Relaxed structures from a DFT study of Ce on Zr's site in HfZrO4 (P21)

They can include metastable forms and reference structures, such as a clean host or a free molecule. Learned potentials proposed many of the starting structures, and made any amorphous part.

A periodic cell (CeHf16O64Zr15), relaxed in r2SCAN:
96
Lattice="-0.0046 0 10.5321 10.0993 0 5.2652 -0.0023 10.1551 5.266" pbc="T T T"
O 2.18 0.554 1.868
Ce 1.241 2.505 2.515
O 3.017 3.314 3.371
O 0.099 1.217 3.933
O 5.233 1.285 3.884
O 0.184 6.356 3.863
O 0.126 3.853 4.134
O 2.792 0.817 4.51
O 7.893 0.741 4.563
O 2.857 5.824 4.565
Hf 3.91 2.569 5.12
Hf 1.156 0.005 5.445
Hf 6.225 0.009 5.437
Hf 1.175 5.097 5.449
O 2.198 3.286 5.948
O 2.169 8.295 5.931
O 7.237 3.263 5.963
O 9.874 1.229 6.441
O 4.846 1.272 6.469
O 4.852 6.351 6.467
O 4.871 3.819 6.667
O 2.156 0.708 7.171
O 7.189 0.698 7.193
O 2.151 5.781 7.2
O 7.207 5.785 7.197
Zr 1.183 2.551 7.734
Zr 6.238 2.55 7.734
Zr 1.18 7.631 7.731
Zr 6.233 7.622 7.733
Zr 3.86 0.014 8.062
Zr 3.865 5.094 8.064
Zr 8.916 5.086 8.068
Zr 3.893 10.151 8.078
O 2.913 3.24 8.582
O 7.944 3.237 8.607
O 2.896 8.324 8.609
O 7.933 8.325 8.609
O 0.179 1.27 9.125
O 5.224 1.28 9.129
O 0.179 6.351 9.129
O 5.23 6.359 9.131
O 0.213 3.812 9.316
O 5.257 3.824 9.325
O 0.193 8.876 9.332
O 5.242 8.899 9.331
O 2.839 0.747 9.818
O 7.854 0.741 9.833
O 2.847 5.832 9.826
O 7.889 5.83 9.832
Hf 3.897 2.548 10.341
Hf 8.896 2.541 10.392
Hf 3.868 7.621 10.358
Hf 8.92 7.615 10.362
Hf 6.203 0.005 10.705
Hf 1.158 5.097 10.688
Hf 6.218 5.094 10.703
O 2.237 3.328 11.176
O 7.236 3.293 11.241
O 2.196 8.364 11.226
O 7.247 8.364 11.233
O 4.838 1.284 11.743
O 9.892 6.347 11.736
O 4.854 6.368 11.731
O 9.889 1.277 11.75
O 4.873 3.829 11.932
O 4.858 8.896 11.927
O 9.905 8.873 11.93
O 9.918 3.809 11.953
O 7.188 0.712 12.458
O 2.15 5.776 12.456
O 7.2 5.792 12.46
Zr 6.224 2.562 13.01
Zr 1.176 7.626 12.998
Zr 6.224 7.639 12.993
Zr 8.901 0.017 13.331
Zr 3.891 5.129 13.33
Zr 8.916 5.087 13.328
Zr 8.883 10.137 13.33
O 7.95 3.242 13.872
O 2.89 8.324 13.867
O 7.935 8.312 13.879
O 5.245 6.372 14.404
O 5.296 3.832 14.6
O 0.178 8.881 14.582
O 5.237 8.901 14.592
O 7.909 5.812 15.108
Hf 8.927 2.551 15.623
Hf 3.872 7.618 15.627
Hf 8.922 7.619 15.635
Hf 1.159 10.124 15.935
Hf 6.232 5.087 15.973
O 7.24 8.358 16.498
O 9.906 6.374 17.004
O 9.853 3.853 17.134
O 4.853 8.884 17.198
O 9.908 8.898 17.199

A periodic cell (CeHf16O64Zr15, charge +2), relaxed in r2SCAN:
96
Lattice="-0.0046 0 10.5321 10.0993 0 5.2652 -0.0023 10.1551 5.266" pbc="T T T"
O 2.133 0.529 1.878
Ce 1.027 2.364 2.604
Zr 3.878 0.005 2.806
O 5.216 1.28 3.912
O 0.201 6.344 3.866
O 0.023 1.133 3.983
O 0.151 3.819 4.163
O 2.696 0.995 4.42
O 2.856 5.787 4.497
O 7.895 0.747 4.557
Hf 3.947 2.479 5.255
Hf 1.186 5.117 5.46
O 7.204 3.239 5.937
O 2.239 3.323 5.911
O 2.167 8.281 5.93
O 9.84 1.21 6.435
O 4.875 1.247 6.505
O 4.85 6.325 6.466
O 4.876 3.788 6.718
O 2.217 0.772 7.13
O 7.182 0.67 7.197
O 2.172 5.799 7.196
O 7.196 5.752 7.184
Zr 6.296 2.544 7.745
Zr 1.177 7.64 7.739
Zr 6.23 7.606 7.741
Zr 1.186 2.553 7.751
Zr 3.867 5.098 8.085
Zr 8.92 5.085 8.073
O 8.022 3.192 8.583
O 7.92 8.326 8.623
O 2.871 8.37 8.64
O 2.869 3.285 8.737
O 0.179 1.276 9.121
O 5.239 1.268 9.135
O 5.223 6.356 9.145
O 0.177 6.345 9.153
O 5.332 3.814 9.296
O 0.188 8.847 9.347
O 5.223 8.9 9.332
O 0.238 3.798 9.363
O 7.822 0.734 9.846
O 2.835 0.784 9.824
O 2.835 5.845 9.835
O 7.922 5.819 9.811
Hf 4.039 2.519 10.293
Hf 8.881 2.521 10.439
Hf 3.853 7.639 10.359
Hf 8.934 7.607 10.367
Hf 6.251 5.117 10.696
Hf 1.109 5.176 10.69
Hf 6.244 10.138 10.69
Hf 1.149 10.151 10.727
O 2.213 8.425 11.249
O 7.26 8.363 11.241
O 7.268 3.308 11.25
O 2.455 3.366 11.508
O 4.873 6.406 11.731
O 4.835 1.283 11.761
O 9.909 1.276 11.774
O 9.895 6.347 11.753
O 4.988 3.888 11.88
O 4.86 8.903 11.931
O 9.902 8.863 11.932
O 9.941 3.808 11.989
O 7.217 5.82 12.447
O 2.168 5.864 12.399
O 7.188 0.742 12.467
O 2.952 3.344 12.932
Zr 6.21 2.562 13.013
Zr 1.171 7.639 13.013
Zr 6.223 7.655 12.994
Zr 3.93 5.242 13.24
Zr 8.891 0.01 13.339
Zr 8.902 5.098 13.336
Zr 8.824 10.061 13.338
Zr 3.855 10.14 13.351
O 7.894 3.284 13.902
O 2.888 8.329 13.885
O 7.927 8.28 13.906
O 5.284 6.365 14.409
O 5.003 3.808 14.577
O 0.172 8.879 14.584
O 5.228 8.889 14.61
O 7.903 5.792 15.128
Hf 8.918 2.55 15.614
Hf 3.869 7.592 15.642
Hf 8.906 7.615 15.656
Hf 1.167 10.11 15.932
Hf 6.206 5.06 15.966
Hf 6.203 10.13 15.999
O 7.236 8.36 16.524
O 9.89 6.381 17.023
O 9.898 3.842 17.129
O 4.836 8.87 17.216
O 9.91 8.904 17.202

A periodic cell (CeHf16O64Zr15, charge -2, atomic moments summing to 1.7 μB), relaxed in r2SCAN:
96
Lattice="-0.0046 0 10.5321 10.0993 0 5.2652 -0.0023 10.1551 5.266" pbc="T T T"
O 2.144 0.398 1.874
Ce 1.277 2.481 2.549
O 3.076 3.408 3.433
O 5.25 1.288 3.907
O 0.202 6.357 3.861
O 0.038 1.182 3.986
O 0.093 3.87 4.175
O 2.754 0.868 4.506
O 7.881 0.735 4.556
O 2.869 5.839 4.579
Hf 3.913 2.587 5.106
Hf 1.133 0.029 5.435
Hf 6.206 0.011 5.432
Hf 1.179 5.095 5.448
O 2.142 8.239 5.89
O 7.236 3.25 5.968
O 2.198 3.293 5.962
O 9.826 1.194 6.426
O 4.826 1.273 6.479
O 4.853 6.35 6.475
O 4.879 3.821 6.665
O 2.137 0.709 7.176
O 7.17 0.683 7.194
O 2.148 5.762 7.211
O 7.215 5.788 7.203
Zr 6.24 2.535 7.736
Zr 1.182 2.556 7.74
Zr 1.189 7.632 7.721
Zr 6.229 7.632 7.722
Zr 3.845 0.021 8.059
Zr 3.866 5.093 8.066
Zr 8.936 5.069 8.066
Zr 3.882 10.131 8.093
O 2.931 3.233 8.564
O 7.936 3.243 8.608
O 2.915 8.29 8.61
O 7.941 8.322 8.6
O 0.185 1.268 9.141
O 5.205 1.274 9.124
O 0.184 6.336 9.13
O 5.238 6.35 9.13
O 0.226 3.806 9.313
O 5.269 3.823 9.329
O 0.227 8.858 9.309
O 5.269 8.877 9.322
O 2.827 0.752 9.82
O 7.803 0.768 9.822
O 2.856 5.83 9.824
O 7.892 5.832 9.833
Hf 3.896 2.563 10.342
Hf 3.862 7.625 10.35
Hf 8.892 2.539 10.39
Hf 8.918 7.609 10.356
Hf 6.183 0.009 10.705
Hf 1.166 5.087 10.7
Hf 6.223 5.101 10.708
O 2.279 3.378 11.14
O 2.199 8.392 11.22
O 7.242 8.36 11.227
O 7.243 3.307 11.253
O 4.835 1.294 11.737
O 9.886 6.334 11.733
O 4.87 6.38 11.724
O 9.865 1.287 11.78
O 4.891 3.841 11.939
O 4.85 8.903 11.918
O 9.883 8.851 11.903
O 9.924 3.81 11.969
O 2.17 5.825 12.447
O 7.173 0.705 12.46
O 7.21 5.801 12.466
Zr 6.218 2.564 13.018
Zr 1.172 7.644 12.982
Zr 6.221 7.646 12.988
Zr 8.892 0.026 13.342
Zr 3.897 5.141 13.345
Zr 8.92 5.083 13.329
Zr 8.887 10.132 13.329
O 7.966 3.229 13.867
O 2.898 8.329 13.856
O 7.943 8.309 13.878
O 5.27 6.372 14.422
O 5.355 3.838 14.602
O 0.174 8.879 14.56
O 5.243 8.908 14.573
O 7.922 5.803 15.115
Hf 8.937 2.55 15.633
Hf 3.873 7.619 15.626
Hf 8.933 7.62 15.62
Hf 1.142 10.11 15.948
Hf 6.245 5.089 15.984
O 7.24 8.353 16.482
O 9.916 6.391 17.006
O 9.828 3.876 17.101
O 4.843 8.883 17.164
O 9.893 8.912 17.173

A periodic cell (CeHf16O64Zr15, charge -1, atomic moments summing to 0.9 μB), relaxed in r2SCAN:
96
Lattice="-0.0046 0 10.5321 10.0993 0 5.2652 -0.0023 10.1551 5.266" pbc="T T T"
O 2.177 0.452 1.867
Ce 1.256 2.517 2.536
O 3.1 3.358 3.405
O 5.234 1.287 3.889
O 0.189 6.363 3.86
O 0.059 1.184 3.985
O 0.08 3.88 4.173
O 2.79 0.819 4.509
O 7.88 0.738 4.553
O 2.861 5.829 4.572
Hf 3.919 2.583 5.109
Hf 1.144 0.016 5.44
Hf 6.221 0.013 5.44
Hf 1.174 5.092 5.446
O 2.192 3.279 5.944
O 2.151 8.254 5.913
O 7.232 3.25 5.966
O 9.831 1.195 6.424
O 4.84 1.27 6.473
O 4.853 6.352 6.469
O 4.874 3.822 6.662
O 2.147 0.702 7.171
O 7.178 0.689 7.198
O 2.146 5.769 7.205
O 7.209 5.789 7.202
Zr 6.236 2.544 7.734
Zr 1.187 2.554 7.739
Zr 1.185 7.629 7.729
Zr 6.234 7.622 7.732
Zr 3.855 0.019 8.062
Zr 3.866 5.095 8.062
Zr 8.928 5.076 8.064
Zr 3.881 10.147 8.079
O 2.934 3.232 8.553
O 7.938 3.233 8.605
O 2.907 8.303 8.606
O 7.932 8.328 8.607
O 0.179 1.273 9.133
O 5.218 1.278 9.127
O 0.177 6.347 9.125
O 5.233 6.358 9.13
O 0.225 3.812 9.306
O 5.261 3.829 9.325
O 0.201 8.861 9.326
O 5.242 8.897 9.334
O 2.831 0.75 9.816
O 7.822 0.744 9.831
O 2.849 5.841 9.818
O 7.883 5.84 9.831
Hf 3.893 2.558 10.339
Hf 8.897 2.532 10.393
Hf 3.867 7.618 10.359
Hf 8.92 7.612 10.358
Hf 6.19 0.005 10.708
Hf 1.163 5.093 10.692
Hf 6.222 5.094 10.705
O 2.273 3.378 11.122
O 7.243 3.299 11.246
O 2.196 8.372 11.22
O 7.245 8.363 11.23
O 4.83 1.289 11.745
O 9.89 6.339 11.731
O 4.866 6.373 11.724
O 9.878 1.283 11.777
O 4.894 3.835 11.932
O 4.856 8.895 11.929
O 9.895 8.852 11.929
O 9.924 3.808 11.966
O 7.18 0.709 12.458
O 2.159 5.798 12.456
O 7.204 5.797 12.463
Zr 6.227 2.567 13.016
Zr 1.174 7.636 12.992
Zr 6.226 7.643 12.994
Zr 8.898 0.026 13.337
Zr 3.895 5.124 13.336
Zr 8.92 5.083 13.326
Zr 8.89 10.143 13.332
O 7.966 3.234 13.868
O 2.893 8.327 13.863
O 7.936 8.312 13.879
O 5.249 6.376 14.407
O 5.356 3.84 14.603
O 0.172 8.886 14.578
O 5.234 8.904 14.59
O 7.915 5.811 15.11
Hf 8.936 2.554 15.632
Hf 3.868 7.615 15.625
Hf 8.925 7.619 15.63
Hf 6.243 5.09 15.98
Hf 1.151 10.122 15.951
O 7.237 8.353 16.493
O 9.914 6.393 17.004
O 9.813 3.886 17.09
O 4.847 8.879 17.196
O 9.901 8.908 17.191

A periodic cell (CeHf16O64Zr15, charge +2), relaxed in r2SCAN:
96
Lattice="-0.0046 0 10.5321 10.0993 0 5.2652 -0.0023 10.1551 5.266" pbc="T T T"
O 2.269 0.702 1.787
Ce 1.213 2.473 2.589
O 2.964 3.338 3.376
O 0.18 6.335 3.843
O 0.084 1.218 3.919
O 5.219 1.282 3.883
O 0.149 3.83 4.136
O 2.746 0.872 4.471
O 2.836 5.844 4.541
O 7.905 0.754 4.562
Hf 3.906 2.567 5.118
Hf 6.239 0.001 5.428
Hf 1.17 5.105 5.441
O 2.2 8.345 5.946
O 7.263 3.297 5.956
O 2.233 3.318 6.091
O 9.896 1.241 6.449
O 4.849 1.27 6.45
O 4.846 6.35 6.474
O 4.835 3.81 6.687
O 7.201 0.717 7.172
O 2.162 0.755 7.162
O 2.161 5.805 7.179
O 7.203 5.772 7.193
Zr 1.03 2.531 7.663
Zr 6.258 2.555 7.686
Zr 6.25 7.62 7.744
Zr 1.198 7.65 7.719
Zr 8.923 5.079 8.043
Zr 3.895 5.178 8.042
Zr 3.905 10.145 8.074
O 7.97 3.229 8.575
O 7.947 8.322 8.614
O 2.884 8.39 8.617
O 2.672 3.3 8.947
O 0.197 1.276 9.135
O 5.275 1.262 9.093
O 0.149 6.391 9.103
O 5.23 6.364 9.13
O 5.224 3.816 9.275
O 0.145 3.864 9.255
O 0.2 8.889 9.318
O 5.252 8.895 9.328
O 2.908 0.717 9.802
O 7.873 0.719 9.824
O 7.885 5.81 9.816
O 2.814 5.92 9.751
Hf 4.133 2.401 10.371
Hf 8.849 2.536 10.365
O 2.323 3.393 10.42
Hf 3.87 7.636 10.358
Hf 8.927 7.611 10.356
Hf 1.09 5.209 10.58
Hf 6.207 5.087 10.687
Hf 1.163 10.146 10.709
O 7.161 3.253 11.197
O 2.205 8.38 11.237
O 7.268 8.366 11.237
O 9.879 1.28 11.739
O 9.9 6.35 11.728
O 4.836 6.351 11.718
O 4.93 1.212 11.759
O 4.806 3.771 11.927
O 9.839 3.813 11.897
O 4.872 8.886 11.917
O 9.932 8.884 11.918
O 2.147 5.697 12.372
O 7.163 5.766 12.435
O 7.227 0.697 12.462
Zr 6.241 2.543 13.031
Zr 1.174 7.606 12.995
Zr 6.218 7.631 12.984
Zr 3.883 5.144 13.329
Zr 8.881 5.108 13.307
Zr 3.85 10.142 13.301
Zr 8.875 10.122 13.3
O 2.896 8.301 13.848
O 7.944 3.236 13.855
O 7.926 8.315 13.872
O 5.244 6.37 14.408
O 5.275 3.826 14.602
O 0.205 8.868 14.579
O 5.241 8.891 14.584
O 7.898 5.827 15.088
Hf 8.938 2.558 15.617
Hf 3.877 7.63 15.62
Hf 8.925 7.646 15.616
Hf 1.19 10.134 15.918
Hf 6.233 5.099 15.958
Hf 6.266 10.086 15.972
O 7.252 8.332 16.51
O 9.877 6.389 16.988
O 9.998 3.847 17.088
O 4.871 8.862 17.206
O 9.924 8.9 17.199
Zr 8.903 10.149 18.613

A periodic cell (CeHf32O128Zr31), relaxed in r2SCAN:
192
Lattice="10.1016 -10.1551 -0.0009 -10.1016 -10.1551 0.0009 -10.097 0 -10.5312" pbc="T T T"
Hf -13.972 -15.237 -10.364
Hf -8.933 -15.211 -10.372
Hf -19.027 -10.189 -10.389
Hf -13.973 -10.153 -10.358
Hf -8.926 -10.149 -10.361
Hf -3.879 -10.147 -10.368
Hf -13.972 -5.071 -10.357
Hf -8.923 -5.075 -10.361
O -7.851 -16.979 -9.882
O -7.918 -1.86 -9.867
O -12.946 -11.952 -9.83
O -7.896 -11.95 -9.833
O -2.846 -11.947 -9.833
O -12.942 -6.872 -9.828
O -7.897 -6.878 -9.834
O -2.867 -6.895 -9.842
O -0.217 -8.924 -9.354
O -10.287 -13.933 -9.327
O -5.236 -13.942 -9.336
O -15.349 -8.878 -9.324
O -10.295 -8.877 -9.331
O -5.251 -8.877 -9.337
O -10.294 -3.812 -9.332
O -5.24 -3.807 -9.334
O -10.34 -16.46 -9.195
O -5.211 -16.483 -9.127
O -15.329 -11.427 -9.13
O -10.279 -11.41 -9.127
O -5.234 -11.412 -9.133
O -0.184 -11.441 -9.133
O -10.276 -6.344 -9.127
O -5.234 -6.342 -9.13
O -7.913 -19.753 -8.658
O -12.997 -14.529 -8.61
O -7.941 -14.532 -8.604
O -2.891 -14.518 -8.605
O -2.908 -9.458 -8.607
O -12.998 -9.448 -8.604
O -7.944 -9.446 -8.61
O -7.943 -4.379 -8.605
Zr -13.961 -12.691 -8.065
Zr -8.915 -12.679 -8.062
Zr -3.868 -12.67 -8.072
Zr -13.96 -7.598 -8.059
Zr -8.915 -7.605 -8.064
Zr -3.872 -7.607 -8.065
Zr -8.911 -2.532 -8.068
Ce -8.853 -17.8 -8.011
Zr -11.288 -15.221 -7.732
Zr -6.198 -15.176 -7.73
Zr -16.298 -10.167 -7.72
Zr -1.213 -10.173 -7.735
Zr -11.282 -10.139 -7.733
Zr -6.235 -10.14 -7.735
Zr -11.278 -5.068 -7.736
Zr -6.232 -5.068 -7.735
O -7.078 -16.99 -7.16
O -12.258 -11.981 -7.191
O -7.202 -11.985 -7.191
O -2.157 -11.997 -7.188
O -12.242 -6.914 -7.193
O -7.204 -6.908 -7.191
O -2.159 -6.918 -7.195
O -7.195 -1.839 -7.188
O -9.918 -13.951 -6.67
O -4.849 -13.936 -6.659
O -9.916 -8.88 -6.67
O -4.881 -8.874 -6.671
O -9.913 -3.809 -6.673
O -4.87 -3.801 -6.67
O -14.963 -8.874 -6.65
O 0.104 -8.936 -6.604
O -4.792 -16.479 -6.455
O -14.953 -11.417 -6.461
O -9.905 -11.415 -6.467
O -4.857 -11.409 -6.467
O 0.202 -11.433 -6.467
O -9.899 -6.342 -6.467
O -4.853 -6.336 -6.466
O 0.127 -6.303 -6.397
O -7.248 -14.472 -5.962
O -2.185 -14.495 -5.962
O -12.297 -9.413 -5.962
O -7.254 -9.411 -5.966
O -2.243 -9.416 -5.968
O 2.794 -9.337 -6.027
O -7.248 -4.338 -5.964
O -2.214 -4.32 -5.971
Hf -6.185 -17.746 -5.414
Hf -11.274 -12.687 -5.439
Hf -6.223 -12.682 -5.43
Hf -1.167 -12.695 -5.434
Hf -11.268 -7.61 -5.436
Hf -6.225 -7.609 -5.437
Hf -1.203 -7.618 -5.411
Hf -6.224 -2.54 -5.434
Hf -8.926 -15.214 -5.082
Hf -3.859 -15.217 -5.086
Hf -13.969 -10.15 -5.09
Hf -3.893 -10.151 -5.09
Hf 1.163 -10.15 -5.089
Hf -8.93 -10.149 -5.096
Hf -8.927 -5.075 -5.099
Hf -3.883 -5.065 -5.096
O -2.837 -17.027 -4.556
O -7.904 -11.95 -4.566
O -2.849 -11.954 -4.567
O 2.208 -11.94 -4.57
O -7.902 -6.873 -4.57
O -2.863 -6.864 -4.561
O 2.206 -6.866 -4.579
O -2.847 -1.794 -4.565
O -5.243 -13.954 -4.062
O -0.189 -13.954 -4.066
O -10.297 -8.877 -4.067
O -5.253 -8.873 -4.061
O 4.859 -8.883 -4.064
O -5.246 -3.798 -4.064
O -0.199 -3.799 -4.066
O -0.202 -8.877 -4.046
O -5.222 -16.495 -3.86
O -0.178 -16.494 -3.867
O -10.286 -11.418 -3.865
O -5.237 -11.418 -3.858
O -0.18 -11.416 -3.862
O 4.871 -11.419 -3.864
O -5.236 -6.335 -3.866
O -0.177 -6.345 -3.836
O 2.165 -9.441 -3.359
O -2.893 -19.6 -3.343
O -7.945 -14.521 -3.336
O -2.884 -14.517 -3.336
O 2.16 -14.517 -3.349
O -7.946 -9.45 -3.345
O -2.897 -9.441 -3.34
O -2.893 -4.369 -3.342
Zr -3.859 -17.76 -2.792
Zr -8.922 -12.682 -2.8
Zr -3.866 -12.678 -2.796
Zr 1.187 -12.678 -2.8
Zr -8.914 -7.605 -2.8
Zr -3.871 -7.6 -2.797
Zr 1.186 -7.604 -2.795
Zr -3.866 -2.527 -2.797
Zr -6.231 -15.22 -2.467
Zr -1.175 -15.22 -2.469
Zr -11.288 -10.144 -2.468
Zr -6.238 -10.142 -2.465
Zr -1.186 -10.14 -2.462
Zr 3.868 -10.141 -2.47
Zr -6.235 -5.062 -2.469
Zr -1.183 -5.069 -2.463
O -2.152 -17.057 -1.92
O -7.21 -11.985 -1.926
O -2.156 -11.982 -1.922
O 2.894 -11.977 -1.929
O -7.188 -6.913 -1.944
O -2.157 -6.911 -1.922
O 2.899 -6.909 -1.931
O -2.16 -1.833 -1.922
O -4.864 -13.961 -1.405
O 0.182 -13.954 -1.405
O -9.923 -8.885 -1.41
O -4.862 -8.881 -1.4
O 0.185 -8.88 -1.399
O 5.229 -8.879 -1.407
O -4.867 -3.801 -1.402
O 0.184 -3.808 -1.404
O -4.854 -16.496 -1.203
O 0.213 -16.495 -1.22
O -9.915 -11.432 -1.212
O -4.856 -11.417 -1.198
O 0.197 -11.416 -1.2
O 5.245 -11.415 -1.204
O -4.845 -6.336 -1.204
O 0.198 -6.343 -1.192
O -2.197 -14.491 -0.696
O 2.846 -14.471 -0.713
O -7.256 -9.405 -0.711
O -2.2 -9.414 -0.695
O 2.847 -9.411 -0.706
O 7.888 -9.412 -0.711
O 2.857 -4.35 -0.703
O -2.199 -4.338 -0.697
Hf -1.172 -17.761 -0.173
Hf -6.222 -12.703 -0.176
Hf -1.172 -12.685 -0.169
Hf 3.875 -12.684 -0.177
Hf -6.199 -7.61 -0.188
Hf -1.171 -7.611 -0.167
Hf 3.876 -7.61 -0.173
Hf -1.176 -2.544 -0.167

A periodic cell (CeHf32O128Zr31, charge +2), relaxed in r2SCAN:
192
Lattice="10.1016 -10.1551 -0.0009 -10.1016 -10.1551 0.0009 -10.097 0 -10.5312" pbc="T T T"
Hf -9.008 -15.088 -10.472
Hf -13.98 -15.23 -10.361
Hf -19.009 -10.18 -10.394
Hf -13.902 -10.225 -10.35
Hf -8.924 -10.139 -10.358
Hf -3.885 -10.137 -10.366
Hf -13.966 -5.074 -10.359
Hf -8.925 -5.071 -10.355
O -12.943 -11.975 -9.811
O -7.908 -11.959 -9.831
O -2.838 -11.936 -9.822
O -12.981 -6.893 -9.841
O -7.893 -6.862 -9.811
O -2.835 -6.865 -9.823
O -7.9 -1.816 -9.834
O -5.246 -13.957 -9.345
O -10.322 -13.918 -9.339
O -15.251 -8.947 -9.3
O -10.287 -8.868 -9.326
O -5.251 -8.872 -9.33
O -0.203 -8.915 -9.344
O -10.299 -3.8 -9.32
O -5.243 -3.814 -9.327
O -10.199 -16.459 -9.237
O -5.26 -16.54 -9.143
O -15.317 -11.451 -9.11
O -10.272 -11.408 -9.125
O -5.237 -11.412 -9.134
O -0.164 -11.423 -9.128
O -10.291 -6.337 -9.125
O -5.23 -6.345 -9.112
O -7.829 -19.606 -8.736
O -7.953 -14.617 -8.684
O -12.998 -14.538 -8.601
O -2.905 -14.536 -8.609
O -12.956 -9.454 -8.596
O -7.942 -9.437 -8.603
O -2.915 -9.447 -8.605
O -7.943 -4.366 -8.597
Zr -8.916 -12.692 -8.065
Zr -3.874 -12.673 -8.075
Zr -8.923 -7.599 -8.058
Zr -3.877 -7.607 -8.053
Zr -8.919 -2.531 -8.056
Zr -13.961 -12.712 -8.038
Zr -13.933 -7.613 -8.036
Ce -8.89 -17.83 -7.942
Zr -11.29 -15.235 -7.749
Zr -6.206 -15.164 -7.743
Zr -16.293 -10.18 -7.714
Zr -1.237 -10.188 -7.743
Zr -11.26 -10.146 -7.724
Zr -6.237 -10.135 -7.732
Zr -11.274 -5.051 -7.728
Zr -6.242 -5.073 -7.725
O -7.099 -16.998 -7.229
O -12.257 -11.981 -7.183
O -7.205 -11.995 -7.203
O -2.162 -12.006 -7.188
O -12.235 -6.903 -7.202
O -2.136 -6.924 -7.209
O -7.214 -1.802 -7.17
O -7.232 -6.89 -7.132
O -9.926 -13.972 -6.688
O -4.857 -13.934 -6.662
O -14.977 -8.88 -6.655
O -9.915 -8.88 -6.65
O -4.894 -8.865 -6.659
O -9.916 -3.804 -6.659
O -4.883 -3.802 -6.652
O 0.083 -8.943 -6.608
O -4.817 -16.479 -6.478
O -14.957 -11.418 -6.45
O -9.891 -11.431 -6.465
O -4.861 -11.406 -6.471
O 0.191 -11.432 -6.461
O -9.888 -6.34 -6.458
O -4.858 -6.337 -6.441
O 0.126 -6.321 -6.396
O 2.756 -9.306 -6.063
O -7.267 -14.466 -6.001
O -2.194 -14.495 -5.96
O -12.307 -9.4 -5.964
O -7.262 -9.403 -5.953
O -2.254 -9.406 -5.973
O -7.26 -4.32 -5.954
O -2.219 -4.328 -5.984
Hf -11.3 -7.599 -5.456
Hf -6.195 -17.742 -5.427
Hf -11.276 -12.692 -5.444
Hf -6.226 -12.678 -5.436
Hf -1.177 -12.692 -5.426
Hf -6.232 -7.609 -5.416
Hf -1.223 -7.622 -5.403
Hf -6.232 -2.529 -5.427
Hf -8.931 -15.212 -5.083
Hf -3.882 -15.213 -5.097
Hf -8.929 -10.157 -5.093
Hf -3.898 -10.151 -5.089
Hf -13.97 -10.146 -5.086
Hf 1.156 -10.149 -5.083
Hf -8.934 -5.057 -5.088
Hf -3.885 -5.05 -5.094
O -2.87 -17.03 -4.573
O -7.895 -11.93 -4.558
O -2.853 -11.945 -4.562
O 2.207 -11.92 -4.564
O 2.2 -6.857 -4.599
O -2.883 -6.85 -4.57
O -2.844 -1.793 -4.562
O -7.871 -6.845 -4.41
O -5.265 -13.951 -4.07
O -0.191 -13.948 -4.059
O -10.327 -8.869 -4.054
O -5.256 -8.873 -4.051
O -0.204 -8.871 -4.053
O 4.844 -8.874 -4.08
O -0.202 -3.794 -4.071
O -5.257 -3.784 -4.044
O -5.242 -16.488 -3.868
O -0.241 -16.484 -3.908
O -10.287 -11.409 -3.862
O -5.238 -11.421 -3.862
O -0.185 -11.411 -3.859
O 4.87 -11.409 -3.864
O -5.279 -6.332 -3.821
O -0.189 -6.337 -3.838
O -2.885 -9.417 -3.353
O 2.163 -9.425 -3.368
O -2.911 -19.608 -3.333
O -7.949 -14.515 -3.348
O -2.921 -14.512 -3.347
O 2.163 -14.492 -3.343
O -7.958 -9.405 -3.334
O -2.901 -4.363 -3.342
Zr -9.076 -7.625 -2.853
Zr -3.88 -17.753 -2.798
Zr -8.93 -12.683 -2.799
Zr -3.882 -12.675 -2.798
Zr 1.197 -12.648 -2.804
Zr -3.849 -7.588 -2.822
Zr 1.182 -7.593 -2.8
Zr -3.855 -2.501 -2.801
Zr -6.24 -15.213 -2.463
Zr -1.227 -15.201 -2.483
Zr -11.312 -10.159 -2.452
Zr -6.259 -10.168 -2.479
Zr -1.181 -10.126 -2.468
Zr 3.867 -10.122 -2.471
Zr -1.184 -5.06 -2.459
Zr -6.206 -4.963 -2.468
O -2.175 -17.062 -1.929
O -7.22 -11.983 -1.919
O -2.178 -11.957 -1.914
O 2.898 -11.941 -1.931
O -2.163 -6.901 -1.914
O 2.889 -6.9 -1.927
O -2.154 -1.83 -1.913
O -7.433 -6.835 -1.564
O -4.876 -13.955 -1.403
O 0.15 -13.913 -1.42
O -9.923 -8.879 -1.39
O -4.818 -8.893 -1.413
O 0.185 -8.863 -1.401
O 5.227 -8.868 -1.403
O -4.861 -3.783 -1.399
O 0.174 -3.798 -1.399
O 0.132 -16.447 -1.271
O -4.861 -16.49 -1.195
O -9.912 -11.422 -1.204
O -4.86 -11.422 -1.194
O 0.199 -11.398 -1.205
O 5.255 -11.403 -1.207
O -4.882 -6.338 -1.231
O 0.193 -6.332 -1.188
O 2.819 -14.382 -0.764
O -2.211 -14.472 -0.706
O -7.2 -9.422 -0.718
O -2.177 -9.423 -0.688
O 2.847 -9.402 -0.701
O 7.893 -9.402 -0.698
O -2.209 -4.332 -0.69
O 2.844 -4.335 -0.7
Hf -1.181 -17.752 -0.173
Hf -6.222 -12.701 -0.162
Hf -1.182 -12.654 -0.182
Hf 3.875 -12.652 -0.176
Hf -1.165 -7.606 -0.162
Hf 3.871 -7.605 -0.167
Hf -1.171 -2.536 -0.158
O 2.323 -16.908 -0.099
Hf -5.965 -7.754 -0.146
